Relaxed structures from a DFT study of Si substituting for W at the coincidence interface of tetragonal WSi2(110) with Si-terminated 3C-SiC(111)

They can include metastable forms and reference structures, such as a clean host or a free molecule. Learned potentials proposed many of the starting structures, and made any amorphous part.

A periodic cell (C36Si85W23), relaxed in r2SCAN with the first 30 atoms held:
144
Lattice="9.0288 0 0 4.4595 7.8506 0 -0.4558 -0.2653 24.1476" pbc="T T T"
Si -0.055 -0.036 20.827
Si 7.448 2.585 20.827
Si 1.467 2.605 20.884
Si 4.468 2.589 20.877
Si 2.936 5.221 20.877
Si 5.922 5.197 20.877
Si 2.953 -0.04 21.004
Si 5.972 -0.029 20.993
Si 8.93 5.203 21.004
C 8.975 1.719 21.373
C 4.418 4.322 21.438
C 2.96 1.753 21.627
C 5.986 1.76 21.574
C 7.391 4.273 21.568
C 10.493 4.323 21.627
C 5.844 6.931 21.568
C 8.92 6.942 21.581
C 11.993 6.951 21.574
Si 8.912 1.683 23.246
Si 4.374 4.296 23.319
Si 4.36 1.635 23.593
W 6.633 2.965 23.634
Si 11.082 5.598 23.593
W 4.332 6.918 23.634
Si 2.108 0.339 23.692
Si 6.671 0.378 23.738
W 2.113 2.98 23.669
Si 8.842 4.28 23.692
Si 6.616 5.601 23.697
W 8.863 6.909 23.809
Si 1.44 -0.018 1.743
Si 1.464 2.603 1.689
Si 5.968 2.614 1.721
Si 3.687 3.896 1.683
Si 8.203 3.876 1.743
Si 3.699 6.513 1.721
Si 5.987 -0.02 1.8
W 3.719 1.285 1.806
W 8.234 1.288 1.809
W 5.944 5.21 1.791
W 10.461 5.213 1.806
Si 8.192 6.519 1.805
Si 2.611 0.643 4.021
Si 7.134 0.648 4.006
Si 4.842 1.944 4.02
Si 9.362 1.944 4.01
W 2.586 3.255 4.046
Si 4.836 4.565 4.014
Si 9.356 4.567 4.02
Si 7.061 5.86 4.017
Si 11.589 5.864 4.02
W 7.096 3.258 4.052
W 4.816 7.176 4.052
W 9.328 7.18 4.068
Si 1.485 -0.017 6.288
Si 5.99 -0.019 6.281
W 3.736 1.301 6.321
W 8.252 1.298 6.299
Si 1.488 2.616 6.268
Si 5.986 2.609 6.292
Si 3.7 3.903 6.303
Si 8.226 3.914 6.287
W 5.963 5.221 6.328
W 10.484 5.221 6.321
Si 3.704 6.531 6.293
Si 8.227 6.539 6.306
Si 7.111 0.637 8.476
Si 9.398 1.968 8.461
Si 4.829 4.559 8.54
Si 7.118 5.893 8.533
Si 2.632 0.653 8.588
Si 4.866 1.956 8.618
W 2.565 3.243 8.608
W 7.137 3.227 8.585
Si 9.374 4.58 8.585
Si 11.611 5.877 8.617
W 4.807 7.229 8.591
W 9.376 7.207 8.577
Si 8.279 1.268 10.554
W 5.983 5.232 10.64
Si 1.615 -0.111 10.807
Si 3.733 3.913 10.809
Si 8.21 4.067 10.799
Si 8.228 6.534 10.826
W 3.758 1.292 10.852
W 10.488 5.24 10.851
Si 3.825 6.509 10.947
Si 5.988 -0.023 11.026
Si 1.461 2.597 11.044
Si 6.053 2.72 10.952
Si 5.927 5.201 13.177
Si -0.074 -0.098 13.298
Si 3.002 0.025 13.316
Si 4.362 2.501 13.274
Si 7.381 2.599 13.296
Si 2.807 5.174 13.273
Si 9.009 5.214 13.316
Si 5.962 -0.034 13.384
Si 1.406 2.569 13.399
C 4.392 4.307 13.837
C 8.892 1.672 13.893
C 7.444 4.347 13.906
C 5.934 6.942 13.906
C 5.909 1.711 13.979
C 8.924 6.945 13.996
C 11.914 6.91 13.977
C 2.893 1.71 14.067
C 10.422 4.287 14.066
Si 8.929 1.693 15.844
Si 4.409 4.317 15.771
Si 7.436 4.333 15.82
Si 5.918 6.942 15.821
Si 2.926 1.71 15.912
Si 5.927 1.708 15.861
Si 10.438 4.315 15.912
Si 8.917 6.941 15.879
Si 11.919 6.926 15.86
C 5.92 3.463 16.441
C 4.413 6.053 16.44
C 1.416 0.827 16.488
C 4.438 0.827 16.527
C 7.432 0.822 16.477
C 8.925 3.439 16.488
C 2.936 3.46 16.504
C 7.418 6.068 16.497
C 10.418 6.067 16.526
Si 5.93 3.459 18.338
Si 4.415 6.063 18.338
Si 1.435 0.836 18.377
Si 4.447 0.822 18.418
Si 7.446 0.829 18.364
Si 2.94 3.462 18.373
Si 8.942 3.45 18.377
Si 7.426 6.073 18.402
Si 10.418 6.076 18.418
C -0.07 -0.047 18.957
C 1.442 2.59 18.995
C 4.44 2.572 19.001
C 7.431 2.578 18.956
C 2.907 5.206 19.001
C 5.921 5.197 18.991
C 2.929 -0.032 19.067
C 5.964 -0.033 19.07
C 8.925 5.178 19.067

A periodic cell (C36Si84W24), relaxed in r2SCAN with the first 30 atoms held:
144
Lattice="9.0288 0 0 4.4595 7.8506 0 -0.4558 -0.2653 24.1476" pbc="T T T"
Si -0.055 -0.036 20.827
Si 7.448 2.585 20.827
Si 1.467 2.605 20.884
Si 4.468 2.589 20.877
Si 2.936 5.221 20.877
Si 5.922 5.197 20.877
Si 2.953 -0.04 21.004
Si 5.972 -0.029 20.993
Si 8.93 5.203 21.004
C 8.975 1.719 21.373
C 4.418 4.322 21.438
C 2.96 1.753 21.627
C 5.986 1.76 21.574
C 7.391 4.273 21.568
C 10.493 4.323 21.627
C 5.844 6.931 21.568
C 8.92 6.942 21.581
C 11.993 6.951 21.574
Si 8.912 1.683 23.246
Si 4.374 4.296 23.319
Si 4.36 1.635 23.593
W 6.633 2.965 23.634
Si 11.082 5.598 23.593
W 4.332 6.918 23.634
Si 2.108 0.339 23.692
Si 6.671 0.378 23.738
W 2.113 2.98 23.669
Si 8.842 4.28 23.692
Si 6.616 5.601 23.697
W 8.863 6.909 23.809
Si 1.427 -0.01 1.742
Si 5.952 2.619 1.717
Si 10.478 2.607 1.688
Si 3.673 3.901 1.685
Si 8.192 3.882 1.741
Si 3.685 6.518 1.722
Si 5.977 -0.014 1.803
W 3.704 1.288 1.799
W 8.22 1.294 1.807
W 5.929 5.215 1.783
W 10.449 5.219 1.799
Si 8.179 6.524 1.805
Si 2.579 0.651 4.021
Si 7.107 0.658 4.019
Si 4.813 1.951 4.011
Si 9.334 1.953 4.019
W 2.556 3.263 4.034
W 7.069 3.265 4.03
Si 4.807 4.575 4.005
Si 9.33 4.575 4.015
Si 7.038 5.873 4.015
Si 11.564 5.875 4.02
W 4.786 7.189 4.04
W 9.304 7.189 4.056
Si 1.438 0.003 6.306
Si 5.957 -0.007 6.3
W 3.693 1.296 6.291
W 8.217 1.313 6.303
Si 1.432 2.622 6.295
Si 5.936 2.619 6.26
Si 3.663 3.913 6.276
Si 8.197 3.925 6.273
W 5.92 5.247 6.286
W 10.447 5.236 6.299
Si 8.19 6.55 6.295
Si 3.669 6.552 6.298
W 7.037 3.291 8.444
Si 7.071 0.675 8.508
W 2.554 3.264 8.526
Si 4.779 4.566 8.498
Si 7.073 5.898 8.52
Si 2.584 0.664 8.586
Si 4.822 1.959 8.56
Si 9.306 4.585 8.595
Si 11.567 5.876 8.586
W 4.768 7.24 8.609
W 9.334 7.215 8.587
Si 9.303 2.018 8.673
W 5.948 5.192 10.624
Si 3.737 3.838 10.738
Si 8.387 0.803 10.849
W 3.742 1.283 10.842
Si 5.92 2.664 10.766
W 10.528 5.194 10.819
Si 8.242 6.182 10.784
Si 6.143 7.663 10.805
W 8.304 3.247 10.905
Si 3.742 6.273 10.876
Si 5.921 -0.119 11.024
Si 1.638 2.64 11.076
Si 5.953 5.195 13.179
Si 3.048 0.032 13.293
Si 4.417 2.488 13.274
Si 7.51 2.613 13.275
Si 2.84 5.177 13.263
Si 9.017 5.181 13.294
Si -0.036 -0.059 13.353
Si 6 -0.036 13.366
Si 1.442 2.555 13.476
C 4.415 4.299 13.826
C 5.987 1.72 13.936
C 7.463 4.356 13.939
C 5.973 6.947 13.89
C 8.96 1.667 14.011
C 8.961 6.931 13.971
C 11.954 6.912 13.963
C 2.953 1.702 14.087
C 10.453 4.293 14.062
Si 5.97 1.709 15.833
Si 4.434 4.312 15.765
Si 7.462 4.335 15.831
Si 5.953 6.944 15.821
Si 2.966 1.702 15.928
Si 8.972 1.687 15.896
Si 10.464 4.316 15.916
Si 8.946 6.935 15.862
Si 11.948 6.927 15.855
C 5.944 3.459 16.437
C 4.441 6.052 16.433
C 1.459 0.82 16.517
C 4.483 0.821 16.518
C 7.459 0.817 16.487
C 8.953 3.443 16.506
C 2.961 3.458 16.507
C 7.447 6.071 16.501
C 10.445 6.068 16.523
Si 5.945 3.456 18.334
Si 4.432 6.062 18.334
Si 1.459 0.832 18.391
Si 4.47 0.818 18.413
Si 7.46 0.827 18.368
Si 2.956 3.461 18.375
Si 8.959 3.453 18.386
Si 7.444 6.075 18.404
Si 10.434 6.076 18.416
C -0.054 -0.049 18.959
C 1.458 2.59 19.001
C 4.455 2.569 19
C 7.445 2.577 18.959
C 2.922 5.206 19
C 5.936 5.195 18.99
C 2.95 -0.033 19.075
C 5.979 -0.036 19.075
C 8.94 5.18 19.072

A slab (C36Si85W23, net moment 8.7 μB), relaxed in r2SCAN with the first 30 atoms held:
144
Lattice="9.0288 0 0 4.4595 7.8506 0 0 0 34.72" pbc="T T F"
Si 7.448 2.585 14.011
Si 13.433 7.814 14.011
Si 4.469 2.589 14.061
Si 10.497 2.604 14.068
Si 5.922 5.197 14.061
Si 11.966 5.221 14.061
Si 8.931 5.202 14.188
Si 7.412 7.81 14.188
Si 10.431 7.822 14.177
C 8.975 1.719 14.557
C 4.418 4.321 14.622
C 2.96 1.752 14.811
C 5.986 1.759 14.758
C 7.391 4.272 14.752
C 10.493 4.323 14.811
C 5.844 6.931 14.752
C 8.92 6.942 14.765
C 11.994 6.95 14.758
Si 8.912 1.682 16.43
Si 4.374 4.296 16.503
Si 4.36 1.635 16.777
W 6.633 2.964 16.818
Si 11.082 5.598 16.777
W 4.332 6.918 16.818
Si 2.108 0.339 16.876
Si 6.671 0.378 16.922
W 2.113 2.98 16.853
Si 8.843 4.28 16.876
Si 6.616 5.601 16.881
W 8.863 6.908 16.993
Si 4.461 2.591 6.5
Si 7.47 2.596 6.519
Si 10.482 2.596 6.518
Si 5.953 5.215 6.507
Si 8.958 5.214 6.513
Si 11.963 5.213 6.5
Si 7.437 7.828 6.513
Si 10.441 7.827 6.509
Si 13.455 7.827 6.519
C 2.962 1.72 7.138
C 5.965 1.719 7.133
C 8.979 1.721 7.139
C 4.446 4.337 7.113
C 7.457 4.34 7.141
C 10.466 4.34 7.138
C 5.935 6.954 7.141
C 8.941 6.954 7.145
C 11.948 6.952 7.133
Si 2.961 1.718 9.036
Si 5.96 1.715 9.032
Si 8.976 1.719 9.038
Si 4.443 4.336 9.01
Si 7.455 4.34 9.04
Si 10.463 4.341 9.036
Si 11.943 6.949 9.032
Si 5.935 6.952 9.04
Si 8.938 6.952 9.043
C 5.945 3.463 9.649
C 4.426 6.073 9.649
C 1.46 0.847 9.667
C 4.463 0.838 9.685
C 7.468 0.841 9.655
C 2.947 3.465 9.654
C 8.964 3.465 9.667
C 7.442 6.081 9.689
C 10.441 6.081 9.685
Si 7.463 0.839 11.543
Si 2.947 3.465 11.542
Si 5.946 3.46 11.534
Si 4.424 6.075 11.534
Si 1.458 0.847 11.559
Si 4.46 0.829 11.589
Si 8.964 3.464 11.559
Si 7.442 6.082 11.593
Si 10.431 6.082 11.589
C 7.451 2.586 12.139
C 13.436 7.815 12.139
C 4.448 2.577 12.179
C 10.484 2.597 12.178
C 5.933 5.203 12.176
C 11.945 5.209 12.179
C 10.437 7.824 12.243
C 8.941 5.188 12.251
C 7.405 7.826 12.251
Si 10.028 2.33 19.026
Si 3.221 3.624 19.022
W 3.253 1.014 19.137
W 7.768 1.016 19.147
Si 5.501 2.342 19.055
Si 7.738 3.604 19.076
W 5.478 4.938 19.123
W 9.995 4.942 19.136
Si 7.727 6.248 19.142
Si 12.262 6.242 19.054
Si 5.436 7.564 19.078
Si 9.982 7.56 19.141
Si 8.88 4.288 21.347
Si 11.114 5.589 21.349
Si 2.135 0.368 21.358
Si 6.658 0.371 21.356
Si 4.366 1.666 21.361
Si 8.889 1.667 21.365
W 2.111 2.976 21.385
W 6.62 2.977 21.384
Si 4.362 4.287 21.352
Si 6.587 5.585 21.357
W 4.34 6.901 21.384
W 8.852 6.904 21.406
Si 5.505 2.326 23.636
Si 10.023 2.325 23.636
Si 3.228 3.626 23.633
Si 7.735 3.624 23.611
W 9.996 4.94 23.634
Si 7.73 6.252 23.641
Si 12.257 6.256 23.612
Si 5.457 7.553 23.635
Si 9.974 7.558 23.642
W 3.252 1.015 23.669
W 7.768 1.016 23.651
W 5.479 4.939 23.651
Si 8.859 4.279 25.827
Si 11.132 5.602 25.827
Si 2.13 0.362 25.922
Si 6.648 0.375 25.933
Si 4.373 1.668 25.921
Si 8.886 1.656 25.931
W 2.095 3.003 25.932
W 6.643 2.988 25.894
Si 4.371 4.283 25.931
Si 6.59 5.596 25.931
W 4.32 6.892 25.894
W 8.867 6.878 25.93
W 3.252 1.014 28.048
Si 9.999 4.934 27.956
W 7.767 1.014 28.073
W 5.482 4.939 28.072
Si 5.53 2.339 28.232
Si 7.654 3.576 28.232
Si 12.338 6.302 28.232
Si 5.434 7.539 28.232
Si 10.085 2.208 28.255
Si 3.299 3.513 28.255
Si 7.665 6.365 28.252
Si 9.907 7.67 28.253
